Relaxed structures from a DFT study of Ti(NMe2)4 adsorbed on a free monolayer of MoS2

They can include metastable forms and reference structures, such as a clean host or a free molecule. Learned potentials proposed many of the starting structures, and made any amorphous part.

A slab (C8H24Mo16N4S32Ti), relaxed in r2SCAN+rVV10 with the first atom held:
85
Lattice="12.6927 0 0 -6.3464 10.9922 0 0 0 27" pbc="T T F"
S 1.587 0.916 5
S 4.759 0.918 4.999
S 7.933 0.917 5.003
S 11.106 0.916 5.002
S 0.001 3.664 4.996
S 3.173 3.665 4.999
S 6.345 3.664 4.999
S 9.519 3.662 4.998
S -1.585 6.412 4.995
S 1.588 6.415 4.998
S 4.76 6.414 5.001
S 7.93 6.413 4.997
S -3.175 9.163 4.996
S 0.001 9.164 4.999
S 3.174 9.163 5.002
S 6.346 9.162 5.003
Mo -3.173 7.327 6.548
Mo 0.001 1.833 6.554
Mo 3.172 1.833 6.555
Mo 6.346 1.833 6.556
Mo 9.52 1.833 6.558
Mo -1.587 4.581 6.551
Mo 1.585 4.583 6.552
Mo 4.759 4.581 6.555
Mo 7.933 4.581 6.553
Mo -0.001 7.33 6.552
Mo 3.174 7.33 6.555
Mo 6.347 7.329 6.557
Mo -4.759 10.078 6.556
Mo -1.587 10.077 6.553
Mo 1.586 10.078 6.558
Mo 4.76 10.078 6.559
S 1.588 0.921 8.116
S 4.758 0.916 8.111
S 7.931 0.918 8.114
S 11.108 0.919 8.114
S -0.001 3.666 8.104
S 3.17 3.666 8.108
S 6.348 3.667 8.108
S 9.52 3.667 8.11
S -1.587 6.413 8.107
S 1.585 6.416 8.108
S 4.759 6.412 8.113
S 7.935 6.413 8.109
S -3.172 9.155 8.101
S -0.002 9.161 8.112
S 3.173 9.161 8.114
S 6.348 9.161 8.114
H 1.373 4.671 10.376
H -4.454 10.047 10.407
H 4.449 2.681 10.534
H -1.955 10.097 10.501
H -0.258 2.783 10.908
H 6.106 2.475 11.115
H 5.352 4.084 11.122
C 5.162 3.014 11.301
H 2.889 4.737 11.291
C 1.824 4.507 11.367
C -4.445 10.402 11.449
C -2.052 10.454 11.539
H -5.361 10.979 11.6
N 3.071 0.204 11.736
H 5.163 0.082 11.765
N 1.617 3.156 11.827
C 0.213 2.822 11.903
H 1.364 5.242 12.047
H -4.496 9.509 12.092
H -2.013 9.562 12.184
H 0.066 1.85 12.382
Ti 2.93 1.942 12.549
H -0.343 3.565 12.497
N 4.639 2.761 12.623
H 6.49 2.619 13.621
H 5.758 4.23 13.639
C 5.531 3.155 13.682
N 2.389 1.597 14.349
H -3.354 10.585 14.423
H 1.645 3.542 14.599
H 5.079 2.938 14.65
C 2.517 0.343 15.056
C 1.746 2.61 15.158
H -4.811 10.948 15.372
H 0.742 2.292 15.479
H 3.124 0.456 15.967
H 2.324 2.821 16.07

A slab (C8H24Mo16N4S32Ti), relaxed in r2SCAN+rVV10 with the first atom held:
85
Lattice="12.6927 0 0 -6.3464 10.9922 0 0 0 27" pbc="T T F"
S 1.587 0.916 5
S 4.759 0.916 5
S 7.932 0.913 5
S 11.106 0.913 4.999
S 0.002 3.664 4.997
S 3.173 3.665 5.003
S 6.343 3.664 4.997
S 9.519 3.663 4.995
S -1.585 6.414 4.998
S 1.587 6.412 5.005
S 4.758 6.412 5.005
S 7.931 6.414 4.998
S -3.173 9.162 4.999
S 0 9.159 5.003
S 3.173 9.158 5.005
S 6.345 9.159 5.003
Mo -1.588 4.58 6.549
Mo 7.934 4.58 6.549
Mo -0.001 1.832 6.553
Mo 3.173 1.833 6.557
Mo 6.347 1.832 6.553
Mo 9.519 1.832 6.553
Mo 1.587 4.579 6.558
Mo 4.759 4.579 6.558
Mo -3.173 7.327 6.552
Mo 0 7.327 6.559
Mo 3.173 7.327 6.561
Mo 6.346 7.327 6.558
Mo -4.76 10.076 6.556
Mo -1.587 10.077 6.556
Mo 1.586 10.075 6.559
Mo 4.76 10.075 6.558
S 1.586 0.917 8.11
S 4.76 0.918 8.111
S 7.933 0.917 8.112
S 11.104 0.917 8.111
S -0.005 3.664 8.102
S 3.172 3.662 8.121
S 6.352 3.665 8.102
S 9.519 3.664 8.107
S -1.589 6.41 8.11
S 1.585 6.41 8.117
S 4.761 6.41 8.117
S 7.934 6.41 8.11
S -3.173 9.157 8.108
S -0.002 9.161 8.115
S 3.173 9.161 8.115
S 6.348 9.161 8.114
H -0.003 1.97 10.387
H 6.304 2.028 10.426
H 3.173 0.267 10.535
H 5.208 4.31 10.585
H 1.016 4.297 10.667
H -4.039 9.83 11.113
H -2.263 9.859 11.117
C -3.162 10.47 11.299
C 0.335 1.747 11.412
H 0.578 0.684 11.459
H 5.755 0.765 11.543
C 5.952 1.835 11.452
C 5 4.024 11.628
C 1.181 3.967 11.704
N 1.47 2.553 11.787
N 4.773 2.604 11.767
H 4.129 4.596 11.956
H -0.527 1.93 12.073
H 6.789 2.088 12.123
H 2.002 4.56 12.113
H 5.859 4.353 12.233
H 0.275 4.223 12.275
Ti 3.135 1.947 12.544
N 3.172 0.054 12.624
H -4.033 9.403 13.627
H -2.263 9.433 13.627
C -3.159 10.069 13.681
N 3.134 2.592 14.343
H 1.046 2.628 14.518
H 5.221 2.715 14.495
H -3.167 10.568 14.65
C 1.935 2.855 15.108
C 4.33 2.905 15.095
H 1.88 3.909 15.42
H 4.344 3.961 15.407
H 1.901 2.247 16.024
H 4.398 2.299 16.01

A slab (C8H24Mo16N4S32Ti), relaxed in r2SCAN+rVV10 with the first atom held:
85
Lattice="12.6927 0 0 -6.3464 10.9922 0 0 0 27" pbc="T T F"
S 1.587 0.916 5
S 4.761 0.917 5.003
S 7.934 0.915 5.005
S 11.108 0.915 5.003
S 0.002 3.667 5
S 3.173 3.664 5.005
S 6.344 3.664 5.002
S 9.52 3.663 4.999
S -1.586 6.417 5.002
S 1.588 6.414 5.006
S 4.759 6.412 5.006
S 7.933 6.414 5.001
S -3.172 9.162 5.001
S 0.003 9.162 5.006
S 3.175 9.162 5.008
S 6.344 9.159 5.004
Mo 0.002 1.835 6.556
Mo 3.173 1.831 6.559
Mo 6.348 1.833 6.559
Mo 9.521 1.833 6.557
Mo -1.588 4.583 6.554
Mo 1.587 4.581 6.56
Mo 4.759 4.579 6.56
Mo 7.933 4.579 6.553
Mo -3.173 7.331 6.557
Mo 0 7.33 6.561
Mo 3.174 7.329 6.562
Mo 6.347 7.327 6.56
Mo -4.76 10.076 6.555
Mo -1.586 10.078 6.558
Mo 1.588 10.078 6.562
Mo 4.763 10.077 6.563
S 1.584 0.912 8.111
S 4.761 0.917 8.114
S 7.935 0.919 8.116
S 11.11 0.923 8.113
S -0.004 3.669 8.109
S 3.172 3.661 8.117
S 6.348 3.665 8.114
S 9.52 3.666 8.111
S -1.589 6.414 8.115
S 1.586 6.413 8.117
S 4.76 6.411 8.116
S 7.936 6.409 8.107
S -3.174 9.166 8.114
S -0.001 9.162 8.116
S 3.175 9.162 8.119
S 6.352 9.16 8.118
H 0.941 2.4 10.445
H 6.5 7.106 10.394
H 3.08 1.238 10.513
H -3.75 7.71 10.573
H 5.156 10.284 10.607
H 10.256 0.383 11.226
H 3.691 9.616 11.338
C 6.399 7.437 11.439
C 4.432 10.426 11.421
C 2.822 0.904 11.531
H -0.367 1.896 11.535
C 0.715 2.014 11.452
H 5.379 7.801 11.577
C -3.974 7.992 11.614
N 1.395 0.766 11.698
H -3.009 10.948 11.705
N 7.362 8.459 11.768
H -3.256 8.762 11.908
H 6.53 6.542 12.068
H 3.242 1.647 12.228
H 1.03 2.797 12.162
H -3.783 7.104 12.237
Ti -5.72 10.188 12.521
N 5.101 10.422 12.702
H 10.007 0.55 13.758
C 4.208 10.59 13.819
H 3.456 9.788 13.858
N -4.979 10.146 14.281
H 1.609 1.234 14.401
H 7.642 8.062 14.485
H 4.771 10.577 14.752
C 1.788 0.338 14.998
C -4.737 8.943 15.046
H 2.86 0.299 15.245
H -3.67 8.832 15.294
H 1.242 0.446 15.947
H 7.405 8.956 15.998

A slab (C8H24Mo16N4S32Ti), relaxed in r2SCAN+rVV10 with the first atom held:
85
Lattice="12.6927 0 0 -6.3464 10.9922 0 0 0 27" pbc="T T F"
S 1.587 0.916 5
S 4.764 0.919 4.996
S 7.936 0.918 5.001
S 11.109 0.917 5.002
S 0.005 3.665 4.997
S 3.178 3.667 4.998
S 6.351 3.667 4.998
S 9.522 3.664 4.997
S -1.583 6.415 4.995
S 1.594 6.413 4.999
S 4.765 6.416 5.002
S 7.936 6.416 4.999
S -3.17 9.164 4.998
S 0.008 9.162 4.997
S 3.178 9.162 5.003
S 6.351 9.163 5.004
Mo -1.583 4.583 6.549
Mo 0.003 1.835 6.556
Mo 3.176 1.834 6.551
Mo 6.349 1.835 6.555
Mo 9.522 1.835 6.556
Mo 1.592 4.581 6.554
Mo 4.765 4.582 6.554
Mo 7.938 4.583 6.553
Mo -3.168 7.33 6.552
Mo 0.005 7.328 6.551
Mo 3.178 7.33 6.558
Mo 6.351 7.331 6.558
Mo -4.755 10.08 6.558
Mo -1.58 10.079 6.552
Mo 1.591 10.078 6.557
Mo 4.764 10.078 6.559
S 1.593 0.922 8.114
S 4.758 0.917 8.107
S 7.933 0.919 8.114
S 11.108 0.919 8.113
S 0.002 3.671 8.104
S 3.18 3.662 8.111
S 6.352 3.669 8.108
S 9.525 3.668 8.11
S -1.582 6.414 8.107
S 1.59 6.412 8.112
S 4.764 6.413 8.113
S 7.94 6.415 8.111
S -3.162 9.161 8.107
S 0.004 9.157 8.107
S 3.177 9.162 8.114
S 6.352 9.163 8.115
H -0.079 2.068 10.369
H 5.771 2.155 10.458
H -0.539 10.714 10.476
H 1.617 3.927 10.609
H -4.244 10.331 10.62
H -3.858 8.725 11.252
H 7.17 9.341 11.336
C 0.16 1.783 11.406
C -4.464 9.626 11.434
H 0.01 0.706 11.499
C 5.365 2.124 11.482
C -0.96 10.733 11.494
H 4.758 3.023 11.618
C 1.726 3.574 11.646
H -1.559 9.831 11.63
N 4.593 0.927 11.71
N 1.509 2.151 11.76
H -0.579 2.286 12.049
H 2.729 3.847 11.985
H 6.225 2.191 12.168
H -0.104 10.684 12.186
H 1.005 4.139 12.258
Ti 2.847 0.995 12.527
N -4.178 10.228 12.717
H -3.853 8.442 13.787
C -4.452 9.363 13.835
H 7.184 9.061 13.86
N 3.159 1.672 14.286
H 5.158 1.052 14.396
H 1.222 2.446 14.499
H -4.219 9.877 14.768
C 4.414 1.575 14.998
C 2.156 2.374 15.058
H 4.813 2.57 15.249
H 2.484 3.393 15.313
H 4.296 1.028 15.945
H 1.947 1.857 16.006

The free adsorbate (C8H24N4Ti), relaxed in r2SCAN+rVV10:
37
C8H24N4Ti
Ti 0.001 0.007 -0.007
C -2.735 0.825 -0.475
N -1.351 1.133 -0.763
C -1.208 2.338 -1.543
H -3.231 1.645 0.066
H -3.311 0.646 -1.395
H -2.809 -0.074 0.144
H -1.72 2.255 -2.513
H -0.155 2.55 -1.732
H -1.639 3.209 -1.025
C -0.439 -1.635 2.521
N -0.41 -0.374 1.82
C -0.825 0.733 2.653
H -1.448 -1.868 2.896
H -0.13 -2.444 1.858
H 0.234 -1.628 3.391
H -0.811 1.669 2.087
H -0.161 0.859 3.522
H -1.846 0.592 3.041
C -0.892 -2.195 -1.888
N 0.074 -1.647 -0.967
C 1.257 -2.472 -0.856
H -1.768 -1.549 -1.954
H -1.226 -3.196 -1.574
H -0.473 -2.3 -2.901
H 1.975 -2.025 -0.164
H 1.013 -3.478 -0.481
H 1.758 -2.6 -1.827
C 2.525 1.416 0.974
N 1.695 0.889 -0.081
C 2.318 0.989 -1.382
H 2.026 1.313 1.938
H 3.489 0.887 1.032
H 2.752 2.481 0.816
H 1.675 0.555 -2.154
H 2.513 2.036 -1.661
H 3.281 0.457 -1.415
